Relaxed crystal structures

LiLaMgSb2 (P3m1), relaxed in r2SCAN:
{"group": "P3m1", "cell": {"a": 4.669, "c": 7.614}, "sites": [["La", "1a", 0, 0, 0], ["Sb", "1b", "1/3", "2/3", 0.2355], ["Sb", "1c", "2/3", "1/3", 0.741], ["Mg", "1b", "1/3", "2/3", 0.6066], ["Li", "1c", "2/3", "1/3", 0.354]]}

NaLaMgSb2 (P3m1), relaxed in r2SCAN:
{"group": "P3m1", "cell": {"a": 4.803, "c": 7.708}, "sites": [["La", "1a", 0, 0, 0], ["Sb", "1b", "1/3", "2/3", 0.2269], ["Sb", "1c", "2/3", "1/3", 0.7541], ["Mg", "1b", "1/3", "2/3", 0.6122], ["Na", "1c", "2/3", "1/3", 0.3594]]}

KLaMgSb2 (P3m1), relaxed in r2SCAN:
{"group": "P3m1", "cell": {"a": 4.864, "c": 8.839}, "sites": [["La", "1a", 0, 0, 0], ["Sb", "1b", "1/3", "2/3", 0.2721], ["Sb", "1c", "2/3", "1/3", 0.8454], ["Mg", "1c", "2/3", "1/3", 0.2214], ["K", "1a", 0, 0, 0.5621]]}

NaCaLaSb2 (P3m1), relaxed in r2SCAN:
{"group": "P3m1", "cell": {"a": 4.947, "c": 7.971}, "sites": [["La", "1a", 0, 0, 0], ["Sb", "1b", "1/3", "2/3", 0.2058], ["Sb", "1c", "2/3", "1/3", 0.7616], ["Ca", "1b", "1/3", "2/3", 0.607], ["Na", "1c", "2/3", "1/3", 0.3404]]}

NaLaMgSb2 (P21/m), relaxed in r2SCAN:
{"group": "P2_1/m", "cell": {"a": 8.352, "b": 4.792, "c": 7.746, "beta": 91.19}, "sites": [["La", "2e", 0.7459, 0.25, -0.0076], ["Sb", "2e", 0.0735, 0.25, 0.2515], ["Sb", "2e", 0.5981, 0.75, 0.2179], ["Mg", "2e", 0.0899, 0.25, 0.6312], ["Na", "2e", 0.5728, 0.75, 0.6245]]}

NaCaLaSb2 (P21/m), relaxed in r2SCAN:
{"group": "P2_1/m", "cell": {"a": 8.631, "b": 4.944, "c": 8.014, "beta": 89.47}, "sites": [["La", "2e", 0.7394, 0.25, -0.0104], ["Sb", "2e", 0.0809, 0.25, 0.2312], ["Sb", "2e", 0.5855, 0.75, 0.2103], ["Ca", "2e", 0.0967, 0.25, 0.6343], ["Na", "2e", 0.5692, 0.75, 0.6309]]}
